Relaxed structures from a DFT study of interstitial H in amorphous Ga-Zn oxide (Ga:Zn = 1:1)

They can include metastable forms and reference structures, such as a clean host or a free molecule. Learned potentials proposed many of the starting structures, and made any amorphous part.

A periodic cell (Ga36HO90Zn36, charge -1), relaxed in r2SCAN:
163
Lattice="12.6926 0 0 0 12.6926 0 0 0 12.6926" pbc="T T T"
O 4.308 9.483 0.004
Zn 10.698 2.803 0.125
O 10.951 7.944 0.109
O 5.595 3.026 0.201
O 7.581 0.071 0.272
Ga 7.371 6.75 0.348
O 2.013 3.515 0.496
O 11.647 4.867 0.458
O 4.313 12.614 0.452
O 8.711 3.01 0.683
Ga 2.564 9.283 0.702
Zn 7.204 10.852 0.752
Ga 1.213 1.912 0.9
O 8.903 5.951 0.983
O 9.183 10.467 1.066
Ga 8.204 1.364 1.378
O 12.16 2.355 1.382
O 2.226 10.979 1.439
Ga 5.159 8.822 1.477
O 11.912 11.707 1.471
O 4.032 5.406 1.564
O 6.095 7.269 1.559
O 0.604 8.851 1.563
Ga 10.125 11.669 2.048
Ga 3.332 12.404 1.967
Ga 5.806 3.024 2.07
O 3.431 8.331 2.133
Ga 0.572 10.647 2.145
Zn 2.85 4.086 2.209
O 6.078 10.213 2.225
O 9.668 0.724 2.27
O 2.147 1.111 2.296
Zn 12.119 4.252 2.311
Zn 8.713 4.508 2.348
O 6.705 4.585 2.362
O 6.802 1.589 2.552
Ga 5.419 5.907 2.634
Ga 12.555 7.872 2.94
Zn 11.078 1.837 2.978
O 4.328 3.058 3.175
O 10.394 3.648 3.151
O 1.252 3.888 3.276
O 12.364 6.005 3.261
O 10.835 8.219 3.364
O 4.22 12.141 3.606
Zn 6.047 0.309 3.819
Ga 2.841 7.89 3.813
Zn 1.6 2.03 3.911
O 7.901 8.726 3.914
O 0.677 10.794 3.932
O 10.293 11.338 3.891
Ga 6.773 10.123 3.972
O 7.597 11.806 3.995
O 8.79 5.543 4.085
Zn 10.456 6.494 4.075
O 12.474 1.27 4.244
O 5.551 6.74 4.225
O 2.899 6.1 4.31
O 1.038 7.933 4.329
Zn 9.685 9.352 4.267
Ga 1.15 5.44 4.38
Zn 12.074 11.985 4.484
Zn 7.459 6.935 4.56
O 3.185 9.274 4.937
Ga 4.48 2.812 4.989
Zn 9.94 4.136 5.016
Ga 3.921 10.944 5.035
Ga 8.976 11.859 5.224
O 5.789 1.558 5.338
Zn 1.274 9.657 5.418
O 2.789 2.203 5.481
O 5.685 10.523 5.455
Zn 4.378 6.244 5.667
O 0.713 4.648 5.943
Ga 12.053 1.576 6.05
O 10.646 2.7 6.037
O 4.67 4.321 6.043
O 10.631 5.874 5.993
O 9.245 10.176 5.973
O 2.675 11.495 6.32
O 11.641 12.435 6.308
O 7.759 7.016 6.471
O 8.561 0.349 6.568
Zn 2.456 0.7 6.698
O 12.607 9.539 6.805
Ga 6.755 1.471 6.897
Zn 1.818 3.449 6.896
Zn 12.148 5.451 7.142
O 0.783 1.761 7.183
Ga 9.332 6.448 7.158
O 4.655 7.319 7.234
O 7.938 2.838 7.326
Zn 9.634 1.911 7.449
Zn 6.094 10.77 7.367
Ga 12.103 11.182 7.571
Ga 9.307 9.591 7.693
Zn 6.474 7.083 7.831
Ga 4.667 4.07 7.857
O 6.303 12.691 7.96
O 0.652 6.687 8.128
O 5.475 2.443 8.169
O 9.887 7.928 8.16
Ga 0.54 8.465 8.202
Ga 2.859 11.137 8.344
O 3.348 0.302 8.389
O 2.931 3.968 8.396
O 4.563 10.221 8.367
O 7.728 10.275 8.42
O 10.485 10.871 8.446
Zn 8.42 12.148 8.386
O 8.87 5.242 8.474
Ga 3.941 8.469 8.465
O 2.239 9.21 8.465
O 10.855 1.185 8.741
Ga 7.462 4.016 8.671
O 5.955 5.122 8.677
O 0.843 11.491 8.707
O 11.51 4.723 8.822
Ga 4.941 0.889 9.035
Zn 0.13 1.169 9.033
O 7.116 7.637 9.618
Zn 0.128 5.734 9.751
Ga 9.996 4.467 9.879
Zn 9.085 7.439 9.932
O 12.583 8.967 9.878
O 8.573 0.339 10.08
O 4.175 7.618 10.075
Ga 2.793 3.668 10.243
Zn 11.021 10.195 10.189
H 0.392 3.151 10.288
O 8.151 3.515 10.277
Zn 5.657 6.399 10.33
Ga 10.143 1.321 10.433
Zn 7.279 9.433 10.367
Zn 1.968 0.649 10.48
O 0.951 3.919 10.52
Ga 1.192 10.336 10.478
O 2.777 11.365 10.479
O 5.604 0.586 10.701
O 3.415 2.023 10.666
O 9.42 9.347 10.752
O 10.66 3.053 10.905
O 9.952 6.033 10.919
O 3.578 5.125 11.028
Zn 2.641 7.004 10.95
Ga 7.206 12.561 11.189
O 0.847 6.441 11.422
O 12.344 10.958 11.405
O 6.551 10.826 11.469
Zn 4.418 11.179 11.706
O 1.767 8.946 11.767
O 6.465 5.559 11.928
Zn 12.661 8.171 11.917
Zn 7.419 3.742 12.031
O 10.645 0.682 12.089
Zn 4.596 1.526 12.144
O 1.093 0.612 12.33
Zn 0.762 4.735 12.394
Ga 12.17 12.459 12.409
O 7.758 8.421 12.476
Zn 4.651 4.785 12.559
Ga 9.474 9.062 12.593
Ga 10.434 6.147 12.686

A periodic cell (Ga36HO90Zn36, charge -1), relaxed in HSE06:
163
Lattice="12.6926 0 0 0 12.6926 0 0 0 12.6926" pbc="T T T"
O 4.3 9.486 0.018
Zn 10.694 2.785 0.123
O 10.957 7.938 0.103
O 5.595 3.024 0.209
O 7.583 0.062 0.284
Ga 7.375 6.754 0.351
O 2.003 3.507 0.506
O 11.657 4.877 0.459
O 4.299 12.621 0.455
O 8.706 2.997 0.682
Ga 2.557 9.289 0.711
Zn 7.216 10.833 0.752
Ga 1.204 1.908 0.907
O 8.905 5.946 0.966
O 9.197 10.461 1.068
Ga 8.198 1.36 1.382
O 12.156 2.356 1.384
O 6.088 7.268 1.548
Ga 5.148 8.816 1.48
O 2.223 10.976 1.46
O 11.909 11.703 1.462
O 4.037 5.398 1.565
O 0.6 8.857 1.577
Ga 10.128 11.675 2.043
Ga 3.324 12.408 1.969
Ga 5.81 3.029 2.072
O 3.424 8.323 2.127
Ga 0.564 10.649 2.145
Zn 2.854 4.074 2.206
O 6.081 10.193 2.224
O 9.667 0.724 2.261
O 2.146 1.116 2.299
Zn 12.119 4.258 2.308
Zn 8.715 4.52 2.347
O 6.705 4.586 2.362
O 6.8 1.594 2.552
Ga 5.422 5.906 2.625
Ga 12.552 7.879 2.946
Zn 11.073 1.843 2.978
O 10.397 3.655 3.149
O 4.335 3.062 3.177
O 1.253 3.896 3.278
O 12.37 6.012 3.26
O 10.843 8.224 3.394
O 4.218 12.137 3.6
Zn 6.041 0.318 3.822
Ga 2.835 7.893 3.805
Zn 1.589 2.034 3.914
O 7.891 8.736 3.936
O 0.64 10.782 3.929
O 10.271 11.356 3.889
Ga 6.757 10.122 3.975
O 7.576 11.802 4.005
O 8.802 5.551 4.078
Zn 10.472 6.493 4.086
O 12.466 1.264 4.246
O 5.555 6.729 4.213
O 2.896 6.112 4.309
O 1.04 7.925 4.324
Zn 9.673 9.368 4.257
Ga 1.154 5.448 4.374
Zn 12.053 11.982 4.492
Zn 7.459 6.933 4.559
O 3.177 9.286 4.911
Ga 4.47 2.815 4.989
Zn 9.937 4.134 5.011
Ga 3.911 10.949 5.031
Ga 8.949 11.856 5.227
O 5.781 1.569 5.337
Zn 1.265 9.647 5.403
O 2.788 2.196 5.482
O 5.67 10.522 5.452
Zn 4.383 6.241 5.657
O 0.728 4.672 5.943
Ga 12.053 1.568 6.048
O 10.635 2.674 6.009
O 4.663 4.317 6.043
O 10.626 5.865 6
O 9.252 10.189 5.976
O 2.681 11.501 6.319
O 11.686 12.429 6.328
O 7.756 6.982 6.467
O 8.543 0.347 6.566
Zn 2.447 0.701 6.719
O 12.623 9.528 6.812
Ga 6.715 1.489 6.908
Zn 1.827 3.461 6.886
Zn 12.149 5.455 7.142
O 0.777 1.787 7.169
Ga 9.332 6.455 7.156
O 4.664 7.312 7.232
O 7.91 2.839 7.333
Zn 9.609 1.907 7.415
Zn 6.077 10.775 7.367
Ga 12.135 11.169 7.58
Ga 9.323 9.619 7.697
Zn 6.482 7.08 7.829
Ga 4.673 4.075 7.854
O 6.287 0.008 7.963
O 0.641 6.691 8.131
O 9.868 7.941 8.146
O 5.441 2.433 8.157
Ga 0.555 8.465 8.21
Ga 2.859 11.12 8.348
O 3.351 0.281 8.393
O 2.941 3.98 8.393
O 4.559 10.207 8.366
O 7.733 10.287 8.412
O 10.523 10.856 8.448
Zn 8.344 12.176 8.39
O 8.892 5.24 8.468
Ga 3.95 8.454 8.463
O 2.256 9.182 8.454
O 10.819 1.219 8.733
Ga 7.481 4.033 8.67
O 5.964 5.112 8.676
O 0.875 11.431 8.716
O 11.521 4.706 8.824
Zn 0.09 1.255 9.033
Ga 4.917 0.9 9.058
O 7.126 7.64 9.615
Zn 0.145 5.72 9.743
Ga 10.01 4.469 9.88
Zn 9.097 7.441 9.926
O 12.599 8.958 9.886
O 8.561 0.337 10.092
O 4.186 7.608 10.07
Ga 2.811 3.667 10.235
Zn 11.033 10.185 10.188
H 0.433 3.14 10.31
O 8.155 3.532 10.274
Zn 5.676 6.404 10.328
Ga 10.126 1.324 10.428
Zn 7.3 9.443 10.36
Zn 1.943 0.656 10.465
O 0.975 3.92 10.524
Ga 1.197 10.338 10.483
O 2.78 11.357 10.487
O 3.431 2.019 10.641
O 5.619 0.597 10.703
O 9.43 9.342 10.758
O 10.643 3.05 10.91
O 9.966 6.034 10.914
O 3.587 5.115 11.033
Zn 2.658 6.998 10.959
Ga 7.203 12.559 11.207
O 0.86 6.437 11.414
O 12.35 10.956 11.403
O 6.555 10.825 11.471
Zn 4.405 11.177 11.719
O 1.77 8.948 11.779
O 6.471 5.565 11.932
Zn 12.669 8.16 11.896
Zn 7.425 3.747 12.031
O 10.652 0.678 12.07
Zn 4.598 1.527 12.139
O 1.089 0.611 12.343
Zn 0.768 4.736 12.39
Ga 12.172 12.458 12.399
O 7.775 8.419 12.485
Zn 4.664 4.786 12.561
Ga 9.486 9.058 12.596
Ga 10.439 6.144 12.68

A periodic cell (Ga36HO90Zn36, charge -1), relaxed in r2SCAN:
163
Lattice="12.6926 0 0 0 12.6926 0 0 0 12.6926" pbc="T T T"
O 10.98 7.886 0.127
O 4.278 9.436 0.053
Zn 10.676 2.727 0.163
O 5.605 3.001 0.188
O 7.576 0.018 0.314
Ga 7.369 6.73 0.339
O 1.92 3.257 0.407
O 11.65 4.804 0.412
O 4.253 12.634 0.461
O 8.685 2.967 0.663
Ga 1.031 1.644 0.791
Ga 2.523 9.237 0.755
Zn 7.249 10.787 0.801
O 8.899 5.887 0.919
O 9.209 10.428 1.124
Ga 8.185 1.337 1.398
O 2.202 10.963 1.44
O 12.094 2.369 1.48
O 3.983 5.31 1.55
O 6.051 7.214 1.52
Ga 5.141 8.787 1.515
O 11.916 11.721 1.463
O 0.623 8.853 1.589
Zn 2.779 3.914 2.047
Ga 10.172 11.689 2.039
Ga 3.282 12.401 1.986
Ga 5.775 2.998 2.066
Ga 0.532 10.665 2.146
O 3.425 8.31 2.188
O 6.081 10.168 2.249
O 9.647 0.726 2.299
O 2.038 1.048 2.286
Zn 12.107 4.236 2.283
Zn 8.679 4.5 2.348
O 6.664 4.562 2.377
O 6.777 1.573 2.557
Ga 5.352 5.873 2.621
Ga 12.531 7.861 2.912
Zn 11.034 1.849 3.069
O 4.268 2.973 3.133
O 10.338 3.664 3.164
O 1.255 3.921 3.243
O 12.309 6 3.207
O 10.835 8.256 3.395
O 4.189 12.118 3.603
Zn 6.004 0.295 3.806
Zn 1.533 2.055 3.869
Ga 2.838 7.888 3.867
O 0.602 10.76 3.95
O 10.285 11.396 3.927
Zn 10.429 6.505 4.031
O 7.92 8.755 3.983
Ga 6.748 10.114 4.007
O 7.548 11.803 4.03
O 8.76 5.579 4.058
O 5.528 6.766 4.183
Ga 1.142 5.482 4.326
O 2.916 6.1 4.331
O 1.007 7.842 4.328
Zn 9.708 9.406 4.314
O 12.447 1.321 4.354
Zn 7.434 6.948 4.538
Zn 12.081 12.04 4.529
Ga 4.405 2.783 4.957
Zn 9.918 4.16 5.013
O 3.076 9.306 4.983
Ga 3.859 10.958 5.045
Ga 8.943 11.89 5.227
O 5.716 1.535 5.317
Zn 1.134 9.566 5.395
O 2.715 2.198 5.49
O 5.622 10.489 5.466
Zn 4.405 6.22 5.652
O 0.695 4.711 5.901
O 10.633 2.726 6.049
O 4.676 4.292 6.002
O 10.595 5.899 5.977
O 9.274 10.242 6.029
Ga 12.07 1.627 6.195
O 2.667 11.597 6.338
O 11.771 12.469 6.394
O 7.708 6.983 6.461
O 8.506 0.382 6.572
Zn 2.341 0.787 6.826
Zn 1.849 3.557 6.838
Ga 6.669 1.496 6.875
O 12.566 9.531 6.86
Zn 12.076 5.393 7.106
Ga 9.31 6.517 7.129
O 4.667 7.29 7.227
O 7.844 2.89 7.266
O 0.748 1.972 7.368
Zn 9.537 1.97 7.416
Zn 6.069 10.73 7.367
Ga 12.156 11.197 7.639
Ga 4.687 4.079 7.824
Ga 9.355 9.69 7.762
Zn 6.479 7.118 7.859
O 6.234 12.685 7.937
O 5.397 2.408 8.125
O 9.869 7.979 8.147
O 0.453 6.66 8.158
Ga 2.812 11.047 8.222
Ga 0.471 8.441 8.261
O 4.511 10.182 8.33
O 2.957 4.038 8.357
O 8.949 5.258 8.44
O 2.213 9.114 8.408
Zn 8.255 12.214 8.385
O 3.28 0.257 8.492
Ga 3.917 8.413 8.457
O 7.719 10.3 8.451
O 10.558 10.911 8.546
Ga 7.506 4.083 8.63
O 10.757 1.409 8.745
O 5.972 5.122 8.659
O 11.556 4.412 8.76
O 0.933 11.402 8.758
Ga 4.92 0.893 9.063
Zn 12.394 2.582 9.248
H 0.189 0.199 9.618
O 7.151 7.621 9.644
Zn 0.235 5.54 9.699
Ga 9.996 4.427 9.878
Zn 9.148 7.461 9.935
O 12.581 8.979 9.951
O 8.521 0.318 10.101
O 4.169 7.593 10.076
O 0.394 0.923 10.237
O 8.18 3.551 10.241
Ga 2.769 3.678 10.207
Zn 2.285 0.5 10.294
Zn 5.647 6.372 10.324
Zn 11.067 10.301 10.329
O 0.953 3.773 10.35
Zn 7.311 9.403 10.423
Ga 10.098 1.276 10.451
O 3.475 2.027 10.577
Ga 1.24 10.29 10.57
O 2.818 11.305 10.614
O 5.601 0.552 10.716
O 10.069 6.029 10.849
O 9.474 9.356 10.796
O 10.675 3.027 10.931
O 3.632 5.091 11.01
Zn 2.654 6.936 10.985
Ga 7.186 12.515 11.24
O 0.863 6.319 11.398
O 12.463 11.072 11.449
O 6.543 10.779 11.517
Zn 12.664 8.027 11.842
O 1.774 8.847 11.798
Zn 4.441 11.131 11.799
O 6.482 5.535 11.907
Zn 7.435 3.726 12.016
O 10.656 0.622 12.069
Zn 4.577 1.529 12.14
Zn 0.694 4.48 12.227
Ga 12.388 0.004 12.326
O 7.798 8.402 12.499
Zn 4.681 4.766 12.551
Ga 9.521 9.038 12.639
Ga 10.455 6.091 12.654

A periodic cell (Ga36HO90Zn36, charge -1), relaxed in HSE06:
163
Lattice="12.6926 0 0 0 12.6926 0 0 0 12.6926" pbc="T T T"
O 10.977 7.883 0.118
O 4.271 9.435 0.064
Zn 10.669 2.709 0.156
O 5.6 3 0.196
O 7.576 0.015 0.316
Ga 7.368 6.734 0.343
O 1.91 3.262 0.415
O 11.654 4.818 0.413
O 4.241 12.634 0.457
O 8.68 2.955 0.659
Ga 1.028 1.651 0.797
Ga 2.517 9.241 0.765
Zn 7.255 10.779 0.796
O 8.896 5.887 0.909
O 9.217 10.426 1.121
Ga 8.181 1.334 1.399
O 12.091 2.372 1.474
O 6.048 7.216 1.518
Ga 5.132 8.782 1.52
O 2.201 10.961 1.456
O 11.912 11.713 1.462
O 3.992 5.304 1.555
O 0.619 8.857 1.604
Zn 2.781 3.912 2.049
Ga 10.172 11.692 2.031
Ga 3.28 12.401 1.984
Ga 5.779 3.002 2.067
Ga 0.528 10.667 2.149
O 3.419 8.306 2.187
O 6.084 10.153 2.247
O 9.646 0.725 2.29
O 2.046 1.055 2.28
Zn 12.107 4.243 2.278
Zn 8.683 4.514 2.352
O 6.668 4.561 2.375
O 6.774 1.575 2.551
Ga 5.36 5.869 2.616
Ga 12.529 7.865 2.922
Zn 11.031 1.857 3.062
O 4.279 2.98 3.14
O 10.344 3.673 3.165
O 1.258 3.919 3.247
O 12.328 6.005 3.216
O 10.839 8.25 3.415
O 4.189 12.116 3.597
Zn 6.002 0.306 3.811
Zn 1.528 2.048 3.87
Ga 2.822 7.898 3.862
O 0.585 10.77 3.948
O 10.265 11.405 3.921
O 7.908 8.761 3.997
Ga 6.736 10.114 4.005
O 7.533 11.799 4.043
O 8.772 5.583 4.061
Zn 10.448 6.5 4.051
O 5.535 6.741 4.182
Ga 1.149 5.474 4.326
O 2.905 6.12 4.334
O 1.004 7.859 4.328
Zn 9.695 9.415 4.293
O 12.442 1.316 4.352
Zn 7.436 6.946 4.543
Zn 12.058 12.039 4.529
Ga 4.403 2.787 4.96
Zn 9.917 4.153 5.014
O 3.074 9.317 4.964
Ga 3.858 10.961 5.04
Ga 8.928 11.883 5.23
O 5.72 1.55 5.319
Zn 1.13 9.575 5.384
O 2.721 2.19 5.489
O 5.614 10.487 5.462
Zn 4.402 6.219 5.649
O 0.716 4.726 5.91
O 10.634 2.706 6.033
O 4.657 4.29 6.011
O 10.593 5.887 5.989
O 9.284 10.245 6.025
Ga 12.074 1.619 6.191
O 2.683 11.596 6.343
O 11.791 12.466 6.399
O 7.714 6.968 6.463
O 8.499 0.377 6.571
Zn 2.345 0.782 6.831
Zn 1.857 3.551 6.836
Ga 6.66 1.501 6.879
O 12.582 9.533 6.868
Zn 12.089 5.405 7.107
Ga 9.312 6.512 7.134
O 4.668 7.291 7.229
O 7.836 2.883 7.28
O 0.749 1.973 7.356
Zn 9.535 1.961 7.394
Zn 6.057 10.736 7.366
Ga 12.168 11.193 7.639
Ga 4.688 4.076 7.829
Ga 9.361 9.694 7.753
Zn 6.481 7.11 7.851
O 6.23 12.69 7.934
O 5.39 2.405 8.123
O 9.857 7.981 8.14
O 0.452 6.671 8.165
Ga 2.816 11.041 8.223
Ga 0.486 8.447 8.264
O 4.511 10.175 8.335
O 2.964 4.03 8.363
O 8.951 5.253 8.439
O 2.223 9.112 8.403
O 7.726 10.304 8.437
Zn 8.237 12.218 8.389
O 3.289 0.249 8.496
Ga 3.921 8.408 8.46
O 10.572 10.897 8.538
Ga 7.511 4.083 8.633
O 10.744 1.418 8.743
O 5.976 5.113 8.659
O 11.553 4.419 8.763
O 0.94 11.398 8.757
Ga 4.92 0.895 9.065
Zn 12.384 2.584 9.252
H 0.192 0.194 9.614
O 7.153 7.627 9.638
Zn 0.234 5.54 9.696
Ga 9.995 4.43 9.879
Zn 9.15 7.463 9.931
O 12.596 8.984 9.952
O 8.518 0.316 10.106
O 4.169 7.581 10.07
O 0.391 0.916 10.231
O 8.179 3.562 10.242
Ga 2.767 3.672 10.207
Zn 2.281 0.493 10.288
O 0.954 3.775 10.346
Zn 5.666 6.383 10.322
Zn 11.073 10.293 10.319
Ga 10.092 1.277 10.443
Zn 7.328 9.416 10.41
O 3.467 2.022 10.579
Ga 1.241 10.291 10.583
O 2.814 11.299 10.616
O 5.617 0.574 10.711
O 9.479 9.354 10.801
O 10.665 3.026 10.925
O 10.062 6.027 10.85
O 3.619 5.079 11.021
Zn 2.663 6.922 10.992
Ga 7.185 12.52 11.246
O 0.865 6.321 11.391
O 12.463 11.076 11.445
O 6.545 10.785 11.51
Zn 12.67 8.023 11.84
O 1.77 8.854 11.814
Zn 4.432 11.123 11.808
O 6.48 5.544 11.913
Zn 7.435 3.73 12.019
O 10.66 0.626 12.055
Zn 4.581 1.528 12.136
Zn 0.693 4.483 12.221
Ga 12.386 0.005 12.319
O 7.806 8.399 12.504
Zn 4.685 4.766 12.552
Ga 9.524 9.035 12.641
Ga 10.453 6.091 12.65
